Relaxed structures from a DFT study of SiCl4 adsorbed on GaN(10-10), with one F on each top Ga and one H on each top N

They can include metastable forms and reference structures, such as a clean host or a free molecule. Learned potentials proposed many of the starting structures, and made any amorphous part.

A slab (Cl4F12Ga48H12N48Si), relaxed in r2SCAN+rVV10 with the first 60 atoms held:
125
Lattice="10.8451 0 0 -4.9375 9.0948 0 0 0 33" pbc="T T F"
F 1.775 0.061 5
F 4.566 1.577 5.001
F 7.358 3.093 5.001
F -0.695 4.609 5
F 2.098 6.124 5
F 4.889 7.641 5
H 8.356 1.256 5.646
H 0.303 2.772 5.646
H 3.095 4.287 5.646
H 5.887 5.803 5.646
H -2.166 7.319 5.646
H 0.626 8.835 5.646
Ga 1.409 0.735 6.594
N 8.537 0.923 6.599
Ga 4.201 2.25 6.594
N 0.484 2.439 6.599
Ga 6.993 3.766 6.594
N 3.276 3.954 6.599
Ga -1.06 5.282 6.594
N 6.068 5.47 6.599
Ga 1.732 6.798 6.594
N -1.985 6.986 6.599
Ga 4.524 8.314 6.594
N 0.807 8.502 6.599
Ga 6.811 0.772 7.478
N 3.098 0.953 7.52
Ga -1.242 2.288 7.478
N 5.89 2.469 7.52
Ga 1.55 3.803 7.478
N -2.163 3.984 7.52
Ga 4.343 5.319 7.478
N 0.629 5.5 7.52
Ga -3.711 6.835 7.478
N 3.421 7.016 7.52
Ga -0.918 8.351 7.478
N -4.632 8.532 7.52
Ga 0 0 9.345
N 7.122 0.199 9.311
Ga 2.792 1.516 9.345
N -0.931 1.714 9.311
Ga 5.585 3.031 9.345
N 1.862 3.23 9.311
Ga -2.469 4.547 9.345
N 4.654 4.746 9.312
Ga 0.324 6.063 9.345
N -3.399 6.262 9.311
Ga 3.116 7.579 9.345
N -0.607 7.777 9.311
Ga 5.423 0 10.237
Ga 8.214 1.516 10.238
Ga 0.162 3.032 10.237
Ga 2.954 4.548 10.237
Ga 5.746 6.063 10.238
Ga -2.307 7.579 10.237
N 1.7 0.198 10.264
N 4.492 1.714 10.264
N 7.284 3.23 10.265
N -0.769 4.745 10.264
N 2.023 6.261 10.264
N 4.816 7.777 10.264
Ga 1.396 0.759 12.095
N 8.519 0.955 12.069
Ga 4.189 2.275 12.095
N 0.466 2.471 12.068
Ga 6.98 3.79 12.097
N 3.259 3.987 12.068
Ga -1.074 5.305 12.095
N 6.05 5.503 12.07
Ga 1.719 6.822 12.095
N -2.003 7.018 12.068
Ga 4.512 8.337 12.096
N 0.79 8.535 12.068
Ga 6.819 0.758 12.988
N 3.097 0.956 13.018
Ga -1.234 2.274 12.987
N 5.888 2.472 13.022
Ga 1.558 3.79 12.985
N -2.165 3.987 13.022
Ga 4.349 5.306 12.988
N 0.627 5.503 13.018
Ga -3.703 6.822 12.988
N 3.419 7.019 13.02
Ga -0.911 8.338 12.985
N -4.633 8.535 13.02
N 7.125 0.194 14.812
Ga 2.787 1.532 14.848
N -0.928 1.71 14.812
N 1.865 3.227 14.809
N 4.655 4.743 14.813
Ga 0.312 6.077 14.849
N -3.398 6.259 14.813
N -0.606 7.774 14.809
Ga -0.006 0.015 14.853
Ga 5.576 3.047 14.853
Ga -2.477 4.563 14.853
Ga 3.107 7.592 14.853
N 1.723 0.167 15.724
Ga 8.227 1.494 15.736
N 4.512 1.68 15.729
Ga 0.176 3.009 15.734
N 7.302 3.198 15.729
Ga 2.966 4.525 15.738
N -0.751 4.711 15.729
Ga 5.756 6.046 15.735
N 2.037 6.226 15.725
Ga -2.294 7.557 15.738
N 4.832 7.747 15.722
Ga 0.497 9.071 15.734
H 1.537 0.504 16.674
H 4.327 2.014 16.681
H 7.123 3.528 16.683
H -0.93 5.048 16.681
H 1.856 6.565 16.675
H 4.659 8.065 16.681
F 8.576 0.852 17.345
F 0.545 2.34 17.33
F 3.329 3.825 17.323
F 6.126 5.364 17.329
F -1.903 6.871 17.323
F 0.857 8.397 17.331
Cl 3.469 6.809 18.895
Cl -4.469 8.383 18.887
Si 5.126 7.227 19.994
Cl 6.047 5.531 20.556
Cl 4.564 8.275 21.624

A slab (Cl4F12Ga48H12N48Si), relaxed in r2SCAN+rVV10 with the first 60 atoms held:
125
Lattice="10.8451 0 0 -4.9375 9.0948 0 0 0 33" pbc="T T F"
F 1.775 0.061 5
F 4.566 1.577 5.001
F 7.358 3.093 5.001
F -0.695 4.609 5
F 2.098 6.124 5
F 4.889 7.641 5
H 8.356 1.256 5.646
H 0.303 2.772 5.646
H 3.095 4.287 5.646
H 5.887 5.803 5.646
H -2.166 7.319 5.646
H 0.626 8.835 5.646
Ga 1.409 0.735 6.594
N 8.537 0.923 6.599
Ga 4.201 2.25 6.594
N 0.484 2.439 6.599
Ga 6.993 3.766 6.594
N 3.276 3.954 6.599
Ga -1.06 5.282 6.594
N 6.068 5.47 6.599
Ga 1.732 6.798 6.594
N -1.985 6.986 6.599
Ga 4.524 8.314 6.594
N 0.807 8.502 6.599
Ga 6.811 0.772 7.478
N 3.098 0.953 7.52
Ga -1.242 2.288 7.478
N 5.89 2.469 7.52
Ga 1.55 3.803 7.478
N -2.163 3.984 7.52
Ga 4.343 5.319 7.478
N 0.629 5.5 7.52
Ga -3.711 6.835 7.478
N 3.421 7.016 7.52
Ga -0.918 8.351 7.478
N -4.632 8.532 7.52
Ga 0 0 9.345
N 7.122 0.199 9.311
Ga 2.792 1.516 9.345
N -0.931 1.714 9.311
Ga 5.585 3.031 9.345
N 1.862 3.23 9.311
Ga -2.469 4.547 9.345
N 4.654 4.746 9.312
Ga 0.324 6.063 9.345
N -3.399 6.262 9.311
Ga 3.116 7.579 9.345
N -0.607 7.777 9.311
Ga 5.423 0 10.237
Ga 8.214 1.516 10.238
Ga 0.162 3.032 10.237
Ga 2.954 4.548 10.237
Ga 5.746 6.063 10.238
Ga -2.307 7.579 10.237
N 1.7 0.198 10.264
N 4.492 1.714 10.264
N 7.284 3.23 10.265
N -0.769 4.745 10.264
N 2.023 6.261 10.264
N 4.816 7.777 10.264
Ga 1.396 0.758 12.096
N 8.519 0.955 12.069
Ga 4.188 2.275 12.095
N 0.466 2.471 12.069
Ga 6.98 3.791 12.096
N 3.258 3.987 12.068
Ga -1.073 5.306 12.096
N 6.051 5.503 12.069
Ga 1.718 6.822 12.095
N -2.003 7.019 12.069
Ga 4.511 8.338 12.095
N 0.789 8.534 12.069
Ga 6.818 0.759 12.986
N 3.097 0.956 13.02
Ga -1.234 2.274 12.987
N 5.889 2.473 13.02
Ga 1.558 3.79 12.987
N -2.165 3.987 13.021
Ga 4.349 5.307 12.986
N 0.627 5.503 13.021
Ga -3.703 6.822 12.988
N 3.418 7.019 13.019
Ga -0.912 8.338 12.988
N -4.634 8.535 13.02
N 7.123 0.196 14.809
N -0.928 1.709 14.811
N 1.865 3.225 14.811
N 4.655 4.744 14.809
N -3.398 6.259 14.813
Ga 3.104 7.594 14.85
N -0.606 7.774 14.813
Ga -0.007 0.013 14.852
Ga 2.786 1.529 14.852
Ga 5.577 3.049 14.85
Ga -2.476 4.563 14.853
Ga 0.314 6.078 14.853
N 1.72 0.162 15.72
Ga 8.226 1.494 15.734
N 4.512 1.685 15.726
Ga 0.175 3.007 15.733
N 7.302 3.198 15.73
Ga 2.966 4.526 15.734
N -0.749 4.71 15.729
Ga 5.756 6.043 15.735
N 2.04 6.229 15.73
Ga -2.295 7.556 15.743
N 4.828 7.745 15.725
Ga 0.496 9.075 15.735
H 1.546 0.484 16.678
H 4.323 2.018 16.678
H 7.121 3.53 16.683
H -0.932 5.046 16.68
H 1.862 6.563 16.683
H 4.651 8.083 16.676
F 8.582 0.835 17.336
F 0.535 2.345 17.336
F 3.326 3.868 17.336
F 6.11 5.364 17.331
F -1.91 6.846 17.32
F 0.873 8.409 17.331
Cl 3.254 0.777 18.903
Cl 6.255 8.305 18.892
Si 1.597 0.363 20.003
Cl 0.68 2.063 20.56
Cl -2.783 8.409 21.634

A slab (Cl4F12Ga48H12N48Si), relaxed in r2SCAN+rVV10 with the first 60 atoms held:
125
Lattice="10.8451 0 0 -4.9375 9.0948 0 0 0 33" pbc="T T F"
F 1.775 0.061 5
F 4.566 1.577 5.001
F 7.358 3.093 5.001
F -0.695 4.609 5
F 2.098 6.124 5
F 4.889 7.641 5
H 8.356 1.256 5.646
H 0.303 2.772 5.646
H 3.095 4.287 5.646
H 5.887 5.803 5.646
H -2.166 7.319 5.646
H 0.626 8.835 5.646
Ga 1.409 0.735 6.594
N 8.537 0.923 6.599
Ga 4.201 2.25 6.594
N 0.484 2.439 6.599
Ga 6.993 3.766 6.594
N 3.276 3.954 6.599
Ga -1.06 5.282 6.594
N 6.068 5.47 6.599
Ga 1.732 6.798 6.594
N -1.985 6.986 6.599
Ga 4.524 8.314 6.594
N 0.807 8.502 6.599
Ga 6.811 0.772 7.478
N 3.098 0.953 7.52
Ga -1.242 2.288 7.478
N 5.89 2.469 7.52
Ga 1.55 3.803 7.478
N -2.163 3.984 7.52
Ga 4.343 5.319 7.478
N 0.629 5.5 7.52
Ga -3.711 6.835 7.478
N 3.421 7.016 7.52
Ga -0.918 8.351 7.478
N -4.632 8.532 7.52
Ga 0 0 9.345
N 7.122 0.199 9.311
Ga 2.792 1.516 9.345
N -0.931 1.714 9.311
Ga 5.585 3.031 9.345
N 1.862 3.23 9.311
Ga -2.469 4.547 9.345
N 4.654 4.746 9.312
Ga 0.324 6.063 9.345
N -3.399 6.262 9.311
Ga 3.116 7.579 9.345
N -0.607 7.777 9.311
Ga 5.423 0 10.237
Ga 8.214 1.516 10.238
Ga 0.162 3.032 10.237
Ga 2.954 4.548 10.237
Ga 5.746 6.063 10.238
Ga -2.307 7.579 10.237
N 1.7 0.198 10.264
N 4.492 1.714 10.264
N 7.284 3.23 10.265
N -0.769 4.745 10.264
N 2.023 6.261 10.264
N 4.816 7.777 10.264
Ga 1.396 0.758 12.096
N 8.519 0.955 12.069
Ga 4.188 2.275 12.095
N 0.466 2.471 12.069
Ga 6.98 3.791 12.096
N 3.258 3.987 12.068
Ga -1.073 5.306 12.096
N 6.051 5.503 12.069
Ga 1.718 6.822 12.095
N -2.003 7.018 12.069
Ga 4.511 8.338 12.095
N 0.789 8.534 12.069
Ga 6.818 0.759 12.986
N 3.097 0.956 13.02
Ga -1.234 2.274 12.987
N 5.889 2.473 13.02
Ga 1.558 3.79 12.987
N -2.165 3.987 13.022
Ga 4.349 5.307 12.986
N 0.627 5.503 13.021
Ga -3.703 6.822 12.989
N 3.418 7.019 13.019
Ga -0.912 8.338 12.988
N -4.634 8.535 13.02
N 7.123 0.196 14.81
N -0.928 1.709 14.811
N 1.865 3.225 14.812
N 4.655 4.744 14.81
N -3.398 6.259 14.814
Ga 3.104 7.594 14.85
N -0.606 7.775 14.813
Ga -0.007 0.013 14.853
Ga 2.786 1.529 14.852
Ga 5.578 3.049 14.85
Ga -2.476 4.563 14.854
Ga 0.314 6.078 14.853
N 1.72 0.162 15.721
Ga 8.226 1.494 15.734
N 4.512 1.686 15.726
Ga 0.175 3.007 15.734
N 7.302 3.198 15.73
Ga 2.966 4.526 15.734
N -0.749 4.71 15.729
Ga 5.756 6.043 15.735
N 2.04 6.229 15.73
Ga -2.294 7.556 15.743
N 4.828 7.745 15.726
Ga 0.496 9.075 15.736
H 1.545 0.483 16.679
H 4.324 2.018 16.677
H 7.12 3.53 16.683
H -0.932 5.046 16.68
H 1.861 6.562 16.683
H 4.652 8.084 16.677
F 8.582 0.834 17.336
F 0.534 2.344 17.336
F 3.325 3.869 17.336
F 6.11 5.363 17.331
F -1.907 6.846 17.32
F 0.873 8.409 17.331
Cl 3.252 0.793 18.899
Cl 6.269 8.289 18.893
Si 1.605 0.353 20.006
Cl 0.671 2.038 20.578
Cl -2.754 8.394 21.626

A slab (Cl4F12Ga48H12N48Si), relaxed in r2SCAN+rVV10 with the first 60 atoms held:
125
Lattice="10.8451 0 0 -4.9375 9.0948 0 0 0 33" pbc="T T F"
F 1.775 0.061 5
F 4.566 1.577 5.001
F 7.358 3.093 5.001
F -0.695 4.609 5
F 2.098 6.124 5
F 4.889 7.641 5
H 8.356 1.256 5.646
H 0.303 2.772 5.646
H 3.095 4.287 5.646
H 5.887 5.803 5.646
H -2.166 7.319 5.646
H 0.626 8.835 5.646
Ga 1.409 0.735 6.594
N 8.537 0.923 6.599
Ga 4.201 2.25 6.594
N 0.484 2.439 6.599
Ga 6.993 3.766 6.594
N 3.276 3.954 6.599
Ga -1.06 5.282 6.594
N 6.068 5.47 6.599
Ga 1.732 6.798 6.594
N -1.985 6.986 6.599
Ga 4.524 8.314 6.594
N 0.807 8.502 6.599
Ga 6.811 0.772 7.478
N 3.098 0.953 7.52
Ga -1.242 2.288 7.478
N 5.89 2.469 7.52
Ga 1.55 3.803 7.478
N -2.163 3.984 7.52
Ga 4.343 5.319 7.478
N 0.629 5.5 7.52
Ga -3.711 6.835 7.478
N 3.421 7.016 7.52
Ga -0.918 8.351 7.478
N -4.632 8.532 7.52
Ga 0 0 9.345
N 7.122 0.199 9.311
Ga 2.792 1.516 9.345
N -0.931 1.714 9.311
Ga 5.585 3.031 9.345
N 1.862 3.23 9.311
Ga -2.469 4.547 9.345
N 4.654 4.746 9.312
Ga 0.324 6.063 9.345
N -3.399 6.262 9.311
Ga 3.116 7.579 9.345
N -0.607 7.777 9.311
Ga 5.423 0 10.237
Ga 8.214 1.516 10.238
Ga 0.162 3.032 10.237
Ga 2.954 4.548 10.237
Ga 5.746 6.063 10.238
Ga -2.307 7.579 10.237
N 1.7 0.198 10.264
N 4.492 1.714 10.264
N 7.284 3.23 10.265
N -0.769 4.745 10.264
N 2.023 6.261 10.264
N 4.816 7.777 10.264
Ga 1.396 0.758 12.096
N 8.519 0.955 12.069
Ga 4.188 2.275 12.095
N 0.466 2.471 12.069
Ga 6.981 3.791 12.096
N 3.258 3.987 12.068
Ga -1.073 5.306 12.096
N 6.051 5.503 12.069
Ga 1.718 6.822 12.095
N -2.003 7.018 12.069
Ga 4.511 8.337 12.095
N 0.789 8.534 12.069
Ga 6.818 0.759 12.986
N 3.097 0.956 13.02
Ga -1.234 2.274 12.987
N 5.889 2.473 13.019
Ga 1.558 3.789 12.987
N -2.164 3.987 13.022
Ga 4.349 5.306 12.986
N 0.627 5.503 13.021
Ga -3.703 6.822 12.989
N 3.418 7.019 13.019
Ga -0.912 8.337 12.988
N -4.634 8.534 13.02
N 7.123 0.196 14.81
N -0.928 1.709 14.811
Ga 5.578 3.049 14.85
N 1.865 3.225 14.811
N 4.655 4.744 14.809
N -3.397 6.258 14.814
Ga 3.104 7.594 14.85
N -0.605 7.774 14.813
Ga -0.007 0.012 14.853
Ga 2.786 1.528 14.852
Ga -2.476 4.563 14.854
Ga 0.314 6.078 14.853
N 1.72 0.162 15.721
Ga 8.226 1.494 15.734
N 4.512 1.685 15.726
Ga 0.175 3.007 15.734
N 7.302 3.198 15.73
Ga 2.966 4.526 15.734
N -0.749 4.709 15.729
Ga 5.756 6.043 15.735
N 2.04 6.229 15.73
Ga -2.294 7.556 15.743
N 4.828 7.744 15.726
Ga 0.496 9.075 15.736
H 1.546 0.483 16.679
H 4.324 2.018 16.677
H 7.12 3.529 16.683
H -0.932 5.046 16.68
H 1.861 6.562 16.683
H 4.652 8.083 16.677
F 8.583 0.834 17.336
F 0.534 2.342 17.336
F 3.326 3.868 17.336
F 6.11 5.361 17.33
F -1.906 6.846 17.319
F 0.873 8.409 17.331
Cl 3.247 0.796 18.898
Cl 6.276 8.27 18.89
Si 1.605 0.341 20.005
Cl 0.658 2.016 20.583
Cl -2.743 8.381 21.62

A slab (Cl4F12Ga48H12N48Si), relaxed in r2SCAN+rVV10 with the first 60 atoms held:
125
Lattice="10.8451 0 0 -4.9375 9.0948 0 0 0 33" pbc="T T F"
F 1.775 0.061 5
F 4.566 1.577 5.001
F 7.358 3.093 5.001
F -0.695 4.609 5
F 2.098 6.124 5
F 4.889 7.641 5
H 8.356 1.256 5.646
H 0.303 2.772 5.646
H 3.095 4.287 5.646
H 5.887 5.803 5.646
H -2.166 7.319 5.646
H 0.626 8.835 5.646
Ga 1.409 0.735 6.594
N 8.537 0.923 6.599
Ga 4.201 2.25 6.594
N 0.484 2.439 6.599
Ga 6.993 3.766 6.594
N 3.276 3.954 6.599
Ga -1.06 5.282 6.594
N 6.068 5.47 6.599
Ga 1.732 6.798 6.594
N -1.985 6.986 6.599
Ga 4.524 8.314 6.594
N 0.807 8.502 6.599
Ga 6.811 0.772 7.478
N 3.098 0.953 7.52
Ga -1.242 2.288 7.478
N 5.89 2.469 7.52
Ga 1.55 3.803 7.478
N -2.163 3.984 7.52
Ga 4.343 5.319 7.478
N 0.629 5.5 7.52
Ga -3.711 6.835 7.478
N 3.421 7.016 7.52
Ga -0.918 8.351 7.478
N -4.632 8.532 7.52
Ga 0 0 9.345
N 7.122 0.199 9.311
Ga 2.792 1.516 9.345
N -0.931 1.714 9.311
Ga 5.585 3.031 9.345
N 1.862 3.23 9.311
Ga -2.469 4.547 9.345
N 4.654 4.746 9.312
Ga 0.324 6.063 9.345
N -3.399 6.262 9.311
Ga 3.116 7.579 9.345
N -0.607 7.777 9.311
Ga 5.423 0 10.237
Ga 8.214 1.516 10.238
Ga 0.162 3.032 10.237
Ga 2.954 4.548 10.237
Ga 5.746 6.063 10.238
Ga -2.307 7.579 10.237
N 1.7 0.198 10.264
N 4.492 1.714 10.264
N 7.284 3.23 10.265
N -0.769 4.745 10.264
N 2.023 6.261 10.264
N 4.816 7.777 10.264
Ga 1.397 0.758 12.096
N 8.518 0.955 12.067
Ga 4.189 2.274 12.095
N 0.466 2.471 12.068
Ga 6.978 3.791 12.096
N 3.26 3.987 12.066
Ga -1.073 5.306 12.095
N 6.053 5.505 12.072
Ga 1.719 6.823 12.095
N -2.002 7.019 12.072
Ga 4.51 8.336 12.094
N 0.787 8.534 12.072
Ga 6.817 0.76 12.987
N 3.098 0.955 13.017
Ga 9.609 2.274 12.983
N 5.888 2.473 13.022
Ga 1.56 3.791 12.983
N 8.679 3.988 13.019
Ga 4.35 5.307 12.985
N 0.628 5.505 13.019
Ga -3.7 6.822 12.994
N 3.419 7.02 13.021
Ga -0.913 8.336 12.995
N 6.21 8.532 13.016
Ga 10.832 0.01 14.844
N 7.124 0.197 14.809
Ga 2.79 1.529 14.849
N 9.914 1.706 14.805
N 1.872 3.226 14.805
N 4.655 4.744 14.807
Ga 0.316 6.08 14.849
N -3.392 6.263 14.826
N -0.613 7.773 14.827
Ga 5.576 3.048 14.855
Ga -2.478 4.562 14.85
Ga 3.106 7.596 14.853
N 1.708 0.171 15.704
Ga 8.227 1.494 15.736
N 4.513 1.684 15.729
Ga 0.179 3.005 15.71
N 7.303 3.198 15.732
Ga 2.966 4.528 15.734
N -0.745 4.702 15.707
Ga 5.754 6.04 15.739
N 2.039 6.231 15.727
N 4.831 7.744 15.731
Ga 0.498 9.077 15.742
Ga -2.299 7.564 15.776
H 1.545 0.493 16.663
H 4.318 1.996 16.686
H 7.12 3.53 16.685
H -0.907 5.002 16.674
H 1.862 6.562 16.681
H 4.657 8.083 16.683
F 8.61 0.834 17.332
F 0.516 2.416 17.344
F 3.314 3.893 17.345
F 6.066 5.339 17.334
F 0.925 8.431 17.333
Cl -1.948 6.908 17.809
F 2.943 1.12 18.261
Cl 0.473 0.036 19.384
Si 2.192 1.056 19.661
Cl 1.856 2.922 20.308
Cl 3.405 0.072 20.927

A slab (Cl4F12Ga48H12N48Si), relaxed in r2SCAN+rVV10 with the first 60 atoms held:
125
Lattice="10.8451 0 0 -4.9375 9.0948 0 0 0 33" pbc="T T F"
F 1.775 0.061 5
F 4.566 1.577 5.001
F 7.358 3.093 5.001
F -0.695 4.609 5
F 2.098 6.124 5
F 4.889 7.641 5
H 8.356 1.256 5.646
H 0.303 2.772 5.646
H 3.095 4.287 5.646
H 5.887 5.803 5.646
H -2.166 7.319 5.646
H 0.626 8.835 5.646
Ga 1.409 0.735 6.594
N 8.537 0.923 6.599
Ga 4.201 2.25 6.594
N 0.484 2.439 6.599
Ga 6.993 3.766 6.594
N 3.276 3.954 6.599
Ga -1.06 5.282 6.594
N 6.068 5.47 6.599
Ga 1.732 6.798 6.594
N -1.985 6.986 6.599
Ga 4.524 8.314 6.594
N 0.807 8.502 6.599
Ga 6.811 0.772 7.478
N 3.098 0.953 7.52
Ga -1.242 2.288 7.478
N 5.89 2.469 7.52
Ga 1.55 3.803 7.478
N -2.163 3.984 7.52
Ga 4.343 5.319 7.478
N 0.629 5.5 7.52
Ga -3.711 6.835 7.478
N 3.421 7.016 7.52
Ga -0.918 8.351 7.478
N -4.632 8.532 7.52
Ga 0 0 9.345
N 7.122 0.199 9.311
Ga 2.792 1.516 9.345
N -0.931 1.714 9.311
Ga 5.585 3.031 9.345
N 1.862 3.23 9.311
Ga -2.469 4.547 9.345
N 4.654 4.746 9.312
Ga 0.324 6.063 9.345
N -3.399 6.262 9.311
Ga 3.116 7.579 9.345
N -0.607 7.777 9.311
Ga 5.423 0 10.237
Ga 8.214 1.516 10.238
Ga 0.162 3.032 10.237
Ga 2.954 4.548 10.237
Ga 5.746 6.063 10.238
Ga -2.307 7.579 10.237
N 1.7 0.198 10.264
N 4.492 1.714 10.264
N 7.284 3.23 10.265
N -0.769 4.745 10.264
N 2.023 6.261 10.264
N 4.816 7.777 10.264
Ga 1.397 0.758 12.095
N 8.518 0.955 12.069
Ga 4.187 2.275 12.096
N 0.466 2.471 12.067
Ga 6.978 3.791 12.096
N 3.261 3.989 12.071
Ga -1.074 5.306 12.095
N 6.049 5.503 12.073
Ga 1.72 6.822 12.093
N -2.006 7.018 12.072
Ga 4.512 8.337 12.096
N 0.789 8.535 12.067
Ga 6.816 0.76 12.986
N 3.096 0.956 13.02
Ga -1.236 2.276 12.984
N 5.886 2.474 13.023
Ga 1.558 3.79 12.984
N 8.678 3.989 13.018
Ga 4.352 5.306 12.996
N 0.63 5.504 13.013
Ga 7.139 6.818 12.997
N 3.419 7.017 13.017
Ga -0.912 8.338 12.985
N -4.631 8.534 13.017
Ga -0.004 0.018 14.845
N 7.12 0.195 14.807
N -0.926 1.712 14.806
N 1.864 3.225 14.806
N 4.66 4.746 14.83
Ga 0.32 6.082 14.842
N 7.438 6.252 14.83
Ga 3.104 7.596 14.845
N -0.606 7.775 14.808
Ga 2.784 1.529 14.853
Ga 5.576 3.045 14.856
Ga 8.368 4.557 14.852
N 1.72 0.161 15.73
Ga 8.233 1.486 15.732
N 4.509 1.68 15.733
Ga 0.172 3.014 15.727
N 7.305 3.184 15.72
Ga 2.96 4.524 15.74
N -0.745 4.717 15.703
N 2.042 6.23 15.727
Ga -2.291 7.552 15.74
N 4.826 7.76 15.708
Ga 0.497 9.072 15.735
Ga 5.749 6.053 15.776
H 1.535 0.495 16.681
H 4.324 2.011 16.685
H 7.162 3.49 16.687
H -0.917 5.042 16.658
H 1.853 6.565 16.678
H 4.645 8.09 16.661
F 8.587 0.8 17.325
F 0.527 2.314 17.319
F 3.265 3.809 17.332
F -1.884 6.899 17.336
F 0.866 8.405 17.332
Cl 6.037 5.481 17.838
F -1.906 3.66 18.184
Cl 0.485 5.061 19.083
Si -1.126 3.931 19.543
Cl -0.611 2.179 20.363
Cl -2.373 4.949 20.746

A slab (Cl4F12Ga48H12N48Si), relaxed in r2SCAN+rVV10 with the first 60 atoms held:
125
Lattice="10.8451 0 0 -4.9375 9.0948 0 0 0 33" pbc="T T F"
F 1.775 0.061 5
F 4.566 1.577 5.001
F 7.358 3.093 5.001
F -0.695 4.609 5
F 2.098 6.124 5
F 4.889 7.641 5
H 8.356 1.256 5.646
H 0.303 2.772 5.646
H 3.095 4.287 5.646
H 5.887 5.803 5.646
H -2.166 7.319 5.646
H 0.626 8.835 5.646
Ga 1.409 0.735 6.594
N 8.537 0.923 6.599
Ga 4.201 2.25 6.594
N 0.484 2.439 6.599
Ga 6.993 3.766 6.594
N 3.276 3.954 6.599
Ga -1.06 5.282 6.594
N 6.068 5.47 6.599
Ga 1.732 6.798 6.594
N -1.985 6.986 6.599
Ga 4.524 8.314 6.594
N 0.807 8.502 6.599
Ga 6.811 0.772 7.478
N 3.098 0.953 7.52
Ga -1.242 2.288 7.478
N 5.89 2.469 7.52
Ga 1.55 3.803 7.478
N -2.163 3.984 7.52
Ga 4.343 5.319 7.478
N 0.629 5.5 7.52
Ga -3.711 6.835 7.478
N 3.421 7.016 7.52
Ga -0.918 8.351 7.478
N -4.632 8.532 7.52
Ga 0 0 9.345
N 7.122 0.199 9.311
Ga 2.792 1.516 9.345
N -0.931 1.714 9.311
Ga 5.585 3.031 9.345
N 1.862 3.23 9.311
Ga -2.469 4.547 9.345
N 4.654 4.746 9.312
Ga 0.324 6.063 9.345
N -3.399 6.262 9.311
Ga 3.116 7.579 9.345
N -0.607 7.777 9.311
Ga 5.423 0 10.237
Ga 8.214 1.516 10.238
Ga 0.162 3.032 10.237
Ga 2.954 4.548 10.237
Ga 5.746 6.063 10.238
Ga -2.307 7.579 10.237
N 1.7 0.198 10.264
N 4.492 1.714 10.264
N 7.284 3.23 10.265
N -0.769 4.745 10.264
N 2.023 6.261 10.264
N 4.816 7.777 10.264
Ga 1.395 0.759 12.095
N 8.518 0.956 12.072
Ga 4.188 2.274 12.094
N 0.463 2.47 12.072
Ga 6.98 3.79 12.096
N 3.258 3.987 12.067
Ga -1.072 5.306 12.095
N 6.05 5.503 12.069
Ga 1.718 6.822 12.096
N -2.002 7.019 12.067
Ga 4.508 8.338 12.094
N 0.792 8.536 12.071
Ga 6.82 0.759 12.997
N 3.097 0.956 13.015
Ga 9.608 2.272 12.996
N 5.888 2.47 13.017
Ga 1.558 3.79 12.986
N -2.162 3.987 13.018
Ga 4.347 5.307 12.985
N 0.627 5.503 13.021
Ga -3.703 6.824 12.984
N 3.417 7.021 13.022
Ga -0.911 8.338 12.985
N 6.208 8.535 13.014
Ga 10.831 0.011 14.844
N 7.129 0.2 14.83
Ga 2.787 1.528 14.848
N 9.906 1.708 14.83
Ga 5.572 3.047 14.844
N 1.865 3.225 14.808
Ga -2.472 4.566 14.846
N 4.652 4.742 14.807
N -3.392 6.26 14.807
N -0.605 7.774 14.807
Ga 0.315 6.078 14.853
Ga 3.105 7.592 14.855
N 1.71 0.162 15.701
N 4.514 1.683 15.722
Ga 0.18 3.006 15.741
N 7.293 3.215 15.71
Ga 2.966 4.523 15.736
N -0.748 4.708 15.731
Ga 5.764 6.034 15.725
N 2.041 6.226 15.73
Ga -2.295 7.562 15.73
N 4.836 7.735 15.721
Ga 0.49 9.071 15.746
Ga 8.216 1.507 15.775
H 1.541 0.49 16.656
H 4.321 2.001 16.677
H 7.114 3.542 16.666
H -0.931 5.044 16.683
H 1.855 6.56 16.682
H 4.679 8.044 16.685
F 0.608 2.363 17.337
F 3.337 3.873 17.339
F 6.118 5.391 17.335
F -1.913 6.88 17.323
F 0.828 8.343 17.325
Cl 8.521 0.934 17.835
F 3.217 0.648 18.155
Cl -4.14 8.419 19.096
Si 2.565 0.202 19.534
Cl -1.122 8.024 20.446
Cl 2.279 1.862 20.623
